Relaxed structures from a DFT study of gaseous Si(OMe)3(OiPr); name: isopropoxytrimethoxysilane

They can include metastable forms and fragments. An ion may have rearranged or come apart. Learned potentials proposed many of the starting structures.

The neutral form of Si(OMe)3(OiPr) (6 C, 16 H, 4 O and 1 Si atoms, singlet), relaxed in ωB97X-D3(BJ):
27
pbc="F F F"
Si 0.617 -0.538 0.136
C 2.902 0.212 1.296
O 1.782 0.546 0.49
H 2.586 -0.082 2.31
H 3.479 -0.618 0.852
H 3.554 1.096 1.365
C -0.8 -2.27 1.591
O 0.147 -1.216 1.542
H -1.785 -1.936 1.221
H -0.469 -3.13 0.986
H -0.908 -2.591 2.638
C 1.473 -1.538 -2.187
O 1.127 -1.751 -0.827
H 2.318 -0.834 -2.277
H 0.618 -1.136 -2.755
H 1.771 -2.503 -2.623
C -2.164 1.314 0.805
C -1.1 1.518 -0.267
C -1.646 2.196 -1.515
O -0.56 0.25 -0.662
H -1.736 0.821 1.691
H -2.98 0.685 0.415
H -2.59 2.281 1.119
H -0.281 2.131 0.148
H -2.451 1.587 -1.956
H -2.053 3.19 -1.271
H -0.851 2.317 -2.266

The cation of Si(OMe)3(OiPr) (6 C, 16 H, 4 O and 1 Si atoms, charge +1, doublet), relaxed in ωB97X-D3(BJ):
27
pbc="F F F"
Si 0.421 -0.705 0.115
C 2.627 0.283 1.347
O 1.464 0.444 0.515
H 2.347 -0.163 2.313
H 3.37 -0.355 0.844
H 3.058 1.278 1.513
C -0.909 -2.686 1.454
O -0.303 -1.385 1.361
H -1.995 -2.591 1.31
H -0.491 -3.366 0.698
H -0.707 -3.077 2.459
C 1.743 -1.591 -2.117
O 0.837 -1.744 -1.016
H 2.411 -0.73 -1.964
H 1.167 -1.455 -3.043
H 2.341 -2.509 -2.194
C -1.687 1.744 0.997
C -1.014 1.607 -0.487
C -1.918 2.199 -1.544
O -0.852 0.268 -0.622
H -1.002 1.334 1.748
H -2.646 1.213 0.983
H -1.816 2.829 1.112
H -0.038 2.108 -0.339
H -2.892 1.688 -1.566
H -2.074 3.269 -1.346
H -1.442 2.091 -2.531
